Relaxed surfaces of KCsAl2O4 (Pbca)

Miller indices refer to the conventional cell with roughly a = 5.5 Å, b = 11.2 Å, c = 15.8 Å. A slab's termination, or an adsorbate's site, needn't be the most stable one. Unless it was free, the lattice is the bulk crystal's, which may come from another functional.

A (001) slab (16 Al, 8 Cs, 8 K and 32 O atoms), relaxed in r2SCAN+rVV10 with the first 28 atoms held:
64
Lattice="5.6017 0 0 0 11.2001 0 0 0 31.4347" pbc="T T F"
K 4.165 0.004 12.683
K 4.237 5.604 12.683
Al 1.451 2.711 12.754
Al 1.35 8.311 12.754
O 1.028 1.186 13.526
O 1.772 6.786 13.526
O 1.715 3.998 13.907
O 1.086 9.598 13.907
Cs 4.322 2.771 14.657
Al 1.486 5.532 14.727
Cs 4.081 8.371 14.657
Al 1.315 11.132 14.727
O 2.948 0.055 15.383
O 5.454 5.655 15.383
O 0.148 0.055 16.052
O 2.653 5.655 16.052
Al 4.287 5.532 16.707
Al 4.116 11.132 16.707
Cs 1.521 2.771 16.778
Cs 1.28 8.371 16.778
O 4.516 3.998 17.528
O 3.887 9.598 17.528
O 3.829 1.186 17.909
O 4.573 6.786 17.909
Al 4.251 2.711 18.68
Al 4.151 8.311 18.68
K 1.364 0.004 18.752
K 1.437 5.604 18.752
Cs 1.444 2.827 8.334
Cs 1.357 8.427 8.334
O 2.383 0.022 8.569
O 0.418 5.622 8.569
Al 3.895 0.043 9.258
Al 4.508 5.643 9.258
O 4.697 1.453 9.802
O 3.706 7.053 9.802
O 3.76 4.253 9.922
O 4.643 9.853 9.922
Al 4.273 2.825 10.823
Al 4.13 8.425 10.823
K 1.608 5.554 10.937
K 1.193 11.154 10.937
O 2.922 2.363 11.844
O 0.094 3.255 11.755
O 5.48 7.963 11.844
O 2.707 8.855 11.755
O 0.121 2.363 19.591
O 2.679 7.963 19.591
O 2.895 3.255 19.68
O 5.508 8.855 19.68
K 4.409 5.554 20.498
K 3.993 11.154 20.498
Al 1.472 2.825 20.611
Al 1.329 8.425 20.611
O 0.959 4.253 21.513
O 1.842 9.853 21.513
O 1.896 1.453 21.633
O 0.905 7.053 21.633
Al 1.094 0.043 22.177
Al 1.707 5.643 22.177
O 5.183 0.022 22.866
O 3.219 5.622 22.866
Cs 4.244 2.827 23.101
Cs 4.158 8.427 23.101

A (102) slab (48 Al, 24 Cs, 24 K and 96 O atoms), relaxed in r2SCAN+rVV10 with the first 72 atoms held:
192
Lattice="11.2001 0 0 0 19.3072 0 0 0 29.9457" pbc="T T F"
O 7.989 3.263 12.631
O 0.055 7.621 12.618
O 8.811 12.916 12.631
O 5.545 17.275 12.618
O 3.211 3.043 12.752
O 5.655 8.338 12.766
O 2.389 12.696 12.752
O 11.145 17.991 12.766
Cs 8.371 6.373 13.119
Cs 8.429 16.027 13.119
K 5.596 1.631 13.283
K 11.196 1.589 13.342
Cs 2.771 6.233 13.315
K 5.604 11.243 13.342
K 0.004 11.285 13.283
Cs 2.829 15.887 13.315
Al 11.132 8.023 14.337
Al 5.668 17.676 14.337
Al 2.711 3.099 14.435
Al 8.311 3.158 14.353
Al 2.89 12.753 14.435
Al 8.49 12.811 14.353
O 1.186 3.972 14.539
Al 5.532 7.923 14.476
O 4.414 13.626 14.539
Al 0.068 17.577 14.476
O 9.598 8.824 14.627
O 7.202 18.477 14.627
O 5.655 6.167 14.658
O 11.145 15.821 14.658
O 8.811 1.549 14.849
O 9.598 4.25 14.807
O 1.186 9.168 14.801
O 7.989 11.202 14.849
O 7.202 13.903 14.807
O 4.414 18.821 14.801
O 2.389 1.506 15.096
O 6.786 3.541 15.144
O 3.998 8.459 15.139
O 3.211 11.16 15.096
O 10.014 13.194 15.144
O 1.602 18.112 15.139
O 3.998 3.885 15.319
O 0.055 6.541 15.287
O 1.602 13.538 15.319
O 5.545 16.195 15.287
O 6.786 8.736 15.407
O 10.014 18.39 15.407
Al 11.132 4.785 15.469
Al 8.311 9.609 15.511
Al 5.668 14.439 15.469
Al 8.49 19.263 15.511
Al 5.532 4.686 15.609
Al 2.711 9.551 15.593
Al 0.068 14.339 15.609
Al 2.89 19.205 15.593
K 0.004 1.466 16.604
Cs 8.371 6.475 16.631
K 5.596 11.119 16.604
Cs 8.429 16.129 16.631
K 5.604 1.424 16.663
K 11.196 11.077 16.663
Cs 2.771 6.336 16.827
Cs 2.829 15.989 16.827
O 7.989 0.012 17.194
O 0.055 4.371 17.18
O 8.811 9.666 17.194
O 5.545 14.024 17.18
O 5.655 5.087 17.328
O 2.389 9.446 17.314
O 11.145 14.741 17.328
O 3.211 19.1 17.314
Cs 8.964 0.415 8.09
K 1.372 4.104 8.113
Cs 3.34 9.145 8.114
Cs 7.837 10.069 8.09
K 4.228 13.758 8.113
Cs 2.26 18.798 8.114
O 11.183 1.882 8.215
O 3.165 6.148 8.209
O 5.617 11.535 8.215
O 2.435 15.802 8.209
K 5.41 5.211 8.807
K 0.19 14.864 8.807
Al 0.167 1.614 9.905
Al 2.806 6.376 9.876
Al 5.433 11.268 9.905
Al 2.794 16.03 9.876
O 7.365 2.379 9.964
O 9.435 12.032 9.964
Al 8.567 6.501 10.118
O 9.834 7.595 10.109
Al 8.233 16.155 10.118
O 6.966 17.249 10.109
Al 5.787 1.829 10.23
O 1.58 7.587 10.224
O 5.573 9.522 10.224
Al 11.013 11.482 10.23
O 4.02 17.241 10.224
O 0.027 19.176 10.224
O 4.553 2.983 10.288
O 1.047 12.637 10.288
O 8.802 4.859 10.372
O 7.003 7.074 10.398
O 7.999 14.512 10.372
O 9.797 16.727 10.398
O 1.74 2.112 10.498
O 3.861 11.766 10.498
O 2.374 4.849 10.67
O 3.226 14.502 10.67
O 5.557 0.273 10.84
O 4.276 6.891 10.75
O 0.043 9.927 10.84
O 1.324 16.544 10.75
O 10.121 2.384 10.949
Al 0.11 8.131 10.923
O 6.679 12.038 10.949
Al 5.49 17.785 10.923
Al 2.924 3.24 11.029
Al 8.592 3.214 10.953
Al 5.587 7.99 11.023
Al 2.676 12.894 11.029
Al 8.208 12.867 10.953
Al 0.013 17.643 11.023
K 0.079 4.731 11.897
K 5.521 14.384 11.897
Cs 8.484 0.071 11.971
Cs 8.316 9.724 11.971
Cs 2.882 9.586 12.123
Cs 2.718 19.24 12.123
K 5.54 4.814 12.214
K 0.06 14.468 12.214
K 11.14 7.894 17.731
K 5.66 17.548 17.731
Cs 8.482 3.122 17.822
Cs 8.318 12.776 17.822
Cs 2.716 2.984 17.974
K 5.679 7.978 18.048
Cs 2.884 12.638 17.974
K 11.121 17.631 18.048
Al 11.187 4.719 18.923
Al 8.524 9.468 18.917
Al 5.613 14.372 18.923
Al 8.276 19.122 18.917
O 1.079 0.671 18.997
Al 5.71 4.578 19.023
Al 2.992 9.495 18.993
O 4.521 10.324 18.997
Al 11.09 14.231 19.023
Al 2.608 19.149 18.993
O 5.643 2.781 19.105
O 11.157 12.435 19.105
O 9.876 5.818 19.195
O 6.924 15.471 19.195
O 7.974 7.86 19.275
O 8.826 17.513 19.275
O 9.461 0.943 19.447
O 7.34 10.597 19.447
O 1.403 5.635 19.548
O 4.197 15.288 19.548
O 3.202 7.85 19.574
O 2.398 17.504 19.574
O 6.647 0.072 19.657
Al 5.413 1.226 19.716
O 11.173 3.186 19.722
O 7.18 5.121 19.721
O 10.153 9.725 19.657
Al 0.187 10.88 19.716
O 5.627 12.84 19.722
O 9.62 14.775 19.721
O 4.234 5.113 19.836
Al 2.967 6.207 19.827
O 1.366 14.767 19.836
Al 2.633 15.861 19.827
O 3.835 0.676 19.981
Al 11.033 1.441 20.041
O 1.765 10.33 19.981
Al 5.767 11.094 20.041
Al 8.407 6.332 20.07
Al 8.394 15.986 20.07
K 11.01 7.498 21.139
K 5.79 17.152 21.139
O 0.017 1.173 21.73
O 8.765 6.56 21.737
O 5.583 10.827 21.73
O 8.035 16.214 21.737
Cs 8.94 3.564 21.832
K 6.972 8.604 21.832
Cs 7.86 13.217 21.832
K 9.828 18.258 21.832
Cs 2.237 2.64 21.856
Cs 3.363 12.293 21.856

A (011) slab (32 Al, 16 Cs, 16 K and 64 O atoms), relaxed in r2SCAN+rVV10 with the first 64 atoms held:
128
Lattice="5.6017 0 0 0 19.3053 0 0 0 33.6182" pbc="T T F"
Al 1.486 0.908 12.756
Al 4.251 15.357 12.751
Al 4.151 5.808 12.897
Al 1.486 10.639 12.867
O 0.113 14.426 13.019
O 1.772 2.614 13.08
O 5.489 4.684 13.082
O 5.454 10.034 13.147
O 4.516 17.042 13.131
O 5.454 0.446 13.236
O 2.653 9.489 13.535
O 1.715 12.198 13.64
O 2.653 19.206 13.625
O 2.688 5.25 13.689
O 4.573 7.321 13.692
O 2.914 14.814 13.752
Al 1.35 4.127 13.874
Al 4.287 18.601 13.905
Al 4.287 9.027 14.015
Al 1.451 13.884 14.02
Cs 4.081 2.612 15.027
K 1.437 7.319 15.143
Cs 4.322 12.299 15.075
K 1.437 16.977 15.15
O 1.086 3.935 15.592
O 4.573 18.349 15.623
O 4.516 9.249 15.741
O 1.028 14.14 15.71
K 4.165 5.864 16.19
K 4.165 15.512 16.183
Cs 1.28 0.885 16.258
Cs 1.521 10.571 16.306
Al 1.315 4.157 17.317
Al 4.151 18.605 17.313
Al 1.315 13.888 17.428
Al 4.251 9.057 17.458
O 1.028 5.863 17.641
O 2.914 7.933 17.644
O 2.688 17.675 17.58
O 3.887 0.986 17.692
O 2.948 13.283 17.708
O 2.948 3.695 17.798
O 0.148 12.738 18.096
O 0.148 3.149 18.186
O 1.086 15.447 18.202
O 0.113 8.499 18.25
O 3.829 10.57 18.253
O 5.489 18.063 18.314
Al 1.451 7.376 18.436
Al 4.116 2.544 18.466
Al 4.116 12.276 18.577
Al 1.35 17.132 18.581
Cs 4.322 5.861 19.588
Cs 4.081 15.548 19.636
K 1.364 0.921 19.711
K 1.364 10.568 19.704
O 3.829 2.293 20.184
O 1.715 7.184 20.153
O 3.887 12.497 20.302
O 1.772 17.389 20.271
K 4.237 18.761 20.744
Cs 1.521 4.134 20.819
K 4.237 9.113 20.751
Cs 1.28 13.82 20.867
K 1.235 13.814 8.02
O 2.529 11.371 8.429
O 3.974 13.839 8.369
Al 1.281 17.082 8.509
O 2.964 1.49 8.582
O 2.981 6.814 8.623
Al 3.981 12.176 8.555
O 1.052 18.724 8.581
Al 4.216 2.584 8.688
Al 1.391 7.339 8.655
O 2.767 16.331 8.66
O 5.592 16.049 8.796
O 1.097 8.966 8.97
O 0.17 2.095 9.089
O 0.178 6.238 9.051
O 5.415 11.522 9.111
O 3.835 4.131 9.206
Al 1.474 0.948 9.288
Al 4.067 15.345 9.271
Al 1.296 10.638 9.418
Al 4.133 5.822 9.47
Cs 4.26 18.621 10.345
K 1.387 4.123 10.362
Cs 4.079 9.082 10.448
O 1.691 0.731 11.015
O 3.954 15.167 11.004
O 1.665 10.759 11.115
O 3.89 6.066 11.189
K 4.746 12.42 11.686
Cs 1.485 16.749 11.721
K 4.298 2.563 11.801
Cs 1.285 7.365 11.871
Al 4.286 2.462 21.868
Al 1.481 7.346 21.908
O 0.162 1.516 22.033
O 0.004 11.13 22.027
Al 4.225 12.22 21.975
Al 1.513 17.098 22.018
O 5.438 6.872 22.35
O 5.5 16.455 22.343
O 4.544 4.13 22.363
O 1.757 8.996 22.449
O 2.635 6.286 22.749
O 2.698 15.931 22.661
O 2.961 1.851 22.842
O 2.816 11.58 22.79
O 4.613 13.732 22.785
O 1.695 18.597 22.923
Al 4.293 5.728 23.111
Al 1.352 10.615 23.066
Al 1.429 1.028 23.196
Al 4.328 15.436 23.22
K 1.372 4.009 24.016
K 1.647 13.629 24.018
Cs 4.175 9.099 24.199
Cs 4.374 18.75 24.267
O 0.886 10.839 24.729
O 0.897 1.503 24.784
O 4.596 5.565 24.824
O 4.464 15.479 24.963
K 4.257 2.868 25.086
K 4.51 12.538 25.164
Cs 1.337 7.075 25.371
Cs 1.555 16.711 25.447

A (101) slab (32 Al, 16 Cs, 16 K and 64 O atoms), relaxed in r2SCAN+rVV10 with the first 48 atoms held:
128
Lattice="11.2001 0 0 0 16.6923 0 0 0 26.8804" pbc="T T F"
Al 5.668 0.45 11.708
Cs 8.371 8.741 11.652
O 10.014 15.856 11.736
O 1.602 16.235 11.81
Al 0.068 0.392 11.869
Cs 2.771 8.66 11.879
O 7.989 5.616 12.033
O 7.989 13.859 11.996
O 3.211 5.437 12.209
O 3.211 13.886 12.246
Cs 8.429 2.393 12.363
Al 11.132 10.661 12.373
O 9.598 11.51 12.432
Al 5.532 10.603 12.534
O 1.186 11.889 12.506
Cs 2.829 2.312 12.59
O 3.998 11.299 13.025
K 5.596 4.224 13.105
Al 8.311 12.508 13.068
K 11.196 4.2 13.173
O 5.655 8.964 13.189
O 6.786 11.639 13.207
Al 2.711 12.474 13.163
O 11.145 1.248 13.414
O 5.545 0.518 13.467
Al 8.311 5.985 13.718
O 1.186 6.82 13.674
O 0.055 9.495 13.692
K 5.596 14.259 13.707
Al 2.711 5.951 13.812
K 11.196 14.235 13.775
O 9.598 7.16 13.855
Al 11.132 7.856 14.347
Cs 8.429 16.147 14.29
O 6.786 6.57 14.374
O 3.998 6.949 14.448
Al 5.532 7.798 14.508
Cs 2.829 16.066 14.517
O 8.811 4.573 14.635
O 8.811 13.022 14.671
O 2.389 12.843 14.848
O 2.389 4.6 14.884
Al 5.668 1.375 15.011
Cs 8.371 9.799 15.002
O 7.202 2.224 15.071
O 4.414 2.603 15.145
Al 0.068 1.317 15.172
Cs 2.771 9.718 15.229
O 5.697 1.827 8.52
Cs 8.419 1.78 8.493
O 1.17 8.803 8.539
K 5.561 5.97 8.634
O 9.607 9.142 8.643
Cs 2.62 12.069 8.594
Al 8.38 8.039 8.716
O 6.782 8.639 8.675
Al 2.609 8.038 8.823
O 4.03 8.974 8.774
O -0.001 11.564 8.82
K 6.119 15.989 8.818
Cs 2.984 1.207 8.89
K 11.142 15.754 8.984
Cs 8.487 12.089 9.061
Al 11.125 9.892 9.203
O 8.493 6.472 9.303
O 8.654 14.952 9.32
Al 5.504 9.426 9.448
O 2.776 6.52 9.53
O 2.346 14.717 9.511
Al 5.604 3.002 9.8
O 4.195 4.077 9.782
O 7.025 4.069 9.771
Al 0.016 3.267 10.28
O 9.809 4.184 10.321
O 1.421 4.158 10.447
Al 8.269 5.091 10.394
O 11.164 1.582 10.493
Al 2.964 5.041 10.52
K 11.187 6.806 10.579
O 5.657 10.528 10.715
K 0.074 13.335 10.73
O 0.008 9.613 10.943
K 5.484 13.322 10.874
Al 8.479 15.281 11.02
O 4.423 16.1 11.016
Al 2.864 15.214 11.093
O 7.224 16.501 11.24
O 5.534 2.153 11.329
O 1.624 1.958 15.641
O 11.134 16.306 15.551
Al 8.464 3.245 15.787
O 10.023 2.359 15.864
Al 2.879 3.178 15.861
O 5.608 8.846 15.937
K 11.084 5.137 16.006
K 5.674 5.124 16.151
O 0.057 7.931 16.165
K 5.587 11.653 16.301
O 5.564 0.185 16.387
Al 8.564 13.418 16.361
O 7.021 14.301 16.433
Al 2.669 13.368 16.487
O 4.209 14.275 16.56
Al 5.616 15.192 16.6
O 1.425 14.39 17.109
O 9.795 14.382 17.098
Al 0.004 15.457 17.08
O 7.946 3.742 17.37
Al 11.105 9.033 17.432
O 8.376 11.939 17.35
O 3.054 3.507 17.56
O 2.893 11.987 17.577
Al 5.525 8.567 17.677
Cs 2.886 6.37 17.82
K 5.542 2.705 17.897
Cs 8.584 0.56 17.991
K 0.519 2.47 18.062
O 5.599 6.895 18.061
O 9.63 9.485 18.107
Al 8.209 10.421 18.057
O 4.007 9.317 18.238
O 1.182 9.82 18.205
Al 2.78 10.42 18.164
K 11.161 12.489 18.246
Cs 8.22 6.39 18.287
O 6.77 9.656 18.341
O 0.097 16.632 18.36
Cs 2.819 16.679 18.387
